Relaxed surfaces of PtAl (P213)

Miller indices refer to the conventional cell with roughly a = 4.9 Å. A slab's termination, or an adsorbate's site, needn't be the most stable one. Unless it was free, the lattice is the bulk crystal's, which may come from another functional.

A (100) slab (8 Al and 8 Pt atoms), relaxed in r2SCAN:
16
Lattice="4.8788 0 0 0 4.8788 0 0 0 22.466" pbc="T T F"
Al 0.773 1.73 7.233
Pt 1.654 4.109 7.265
Al 4.11 4.086 7.912
Pt 3.219 1.645 8.029
Pt 0.741 0.762 9.628
Al 1.701 3.179 9.583
Al 3.185 0.758 10.445
Pt 4.132 3.224 10.447
Al 0.746 1.681 12.021
Pt 1.693 4.094 12.019
Pt 3.181 1.677 12.838
Al 4.141 4.139 12.883
Pt 0.779 0.794 14.437
Al 1.67 3.232 14.554
Al 3.213 0.709 15.233
Pt 4.093 3.209 15.201

A (100) slab with H added as an adsorbate (16 Al, 1 H and 16 Pt atoms), relaxed in r2SCAN with the first 16 atoms held:
33
Lattice="4.8788 4.8788 0 -4.8788 4.8788 0 0 0 22.466" pbc="T T F"
Al 0.773 1.73 5.983
Pt -3.225 4.109 6.015
Pt 1.654 4.109 6.015
Al 0.773 6.609 5.983
Al -0.769 4.086 6.662
Al -0.769 8.965 6.662
Pt -1.66 6.524 6.779
Pt 3.219 6.524 6.779
Al -3.178 3.179 8.333
Al 1.701 3.179 8.333
Pt 0.741 0.762 8.378
Pt 0.741 5.641 8.378
Pt -0.747 3.224 9.197
Al -1.694 5.637 9.195
Al 3.185 5.637 9.195
Pt -0.747 8.103 9.197
Al 0.753 1.677 10.762
Pt -3.169 4.104 10.763
Pt 1.681 4.096 10.764
Al 0.738 6.566 10.773
Al -0.762 4.135 11.645
Pt 3.167 6.543 11.587
Pt -1.69 6.584 11.635
Al -0.734 8.998 11.631
Pt 0.745 0.767 13.15
Pt 0.758 5.643 13.179
Al 1.635 3.192 13.312
Al 1.617 8.093 13.313
Pt -0.825 3.166 13.948
Al 3.205 5.53 13.96
Al -1.704 5.553 14.048
Pt -0.865 7.962 14.067
H -0.925 8.373 15.606

A (100) slab with H added as an adsorbate (16 Al, 1 H and 16 Pt atoms), relaxed in r2SCAN with the first 16 atoms held:
33
Lattice="4.8788 4.8788 0 -4.8788 4.8788 0 0 0 22.466" pbc="T T F"
Al 0.773 1.73 5.983
Pt -3.225 4.109 6.015
Pt 1.654 4.109 6.015
Al 0.773 6.609 5.983
Al -0.769 4.086 6.662
Al -0.769 8.965 6.662
Pt -1.66 6.524 6.779
Pt 3.219 6.524 6.779
Al -3.178 3.179 8.333
Al 1.701 3.179 8.333
Pt 0.741 0.762 8.378
Pt 0.741 5.641 8.378
Pt -0.747 3.224 9.197
Al -1.694 5.637 9.195
Al 3.185 5.637 9.195
Pt -0.747 8.103 9.197
Pt -3.19 4.1 10.738
Al 0.735 1.677 10.778
Pt 1.68 4.097 10.766
Al 0.732 6.564 10.771
Al -0.773 4.147 11.632
Pt -1.709 6.571 11.611
Pt 3.167 6.557 11.594
Al -0.745 9.01 11.649
Pt 0.761 0.77 13.191
Pt 0.758 5.649 13.162
Al 1.658 3.217 13.294
Al 1.632 8.107 13.265
Pt -0.812 3.208 13.941
Al -1.677 5.606 14.048
Al 3.201 5.589 13.996
Pt -0.813 8.09 14.09
H -1.543 7.166 15.284

A (100) slab with CO added as an adsorbate (16 Al, 1 C, 1 O and 16 Pt atoms), relaxed in r2SCAN with the first 16 atoms held:
34
Lattice="4.8788 4.8788 0 -4.8788 4.8788 0 0 0 22.466" pbc="T T F"
Al 0.773 1.73 5.983
Pt -3.225 4.109 6.015
Pt 1.654 4.109 6.015
Al 0.773 6.609 5.983
Al -0.769 4.086 6.662
Al -0.769 8.965 6.662
Pt -1.66 6.524 6.779
Pt 3.219 6.524 6.779
Al -3.178 3.179 8.333
Al 1.701 3.179 8.333
Pt 0.741 0.762 8.378
Pt 0.741 5.641 8.378
Pt -0.747 3.224 9.197
Al -1.694 5.637 9.195
Al 3.185 5.637 9.195
Pt -0.747 8.103 9.197
Pt -3.195 4.093 10.749
Al 0.74 1.692 10.762
Pt 1.704 4.101 10.765
Al 0.756 6.551 10.767
Al 4.122 4.124 11.625
Pt -1.706 6.548 11.568
Pt -1.686 1.716 11.66
Al -0.743 4.112 11.659
Pt -4.123 5.621 13.143
Pt 0.735 5.626 13.163
Al 1.632 3.196 13.298
Al 1.632 8.066 13.295
Al -1.703 5.572 13.934
Pt -0.815 8.036 13.939
Al 3.169 5.506 13.994
Pt -0.835 3.081 14.143
C -0.77 3.072 16.041
O -0.716 3.135 17.182
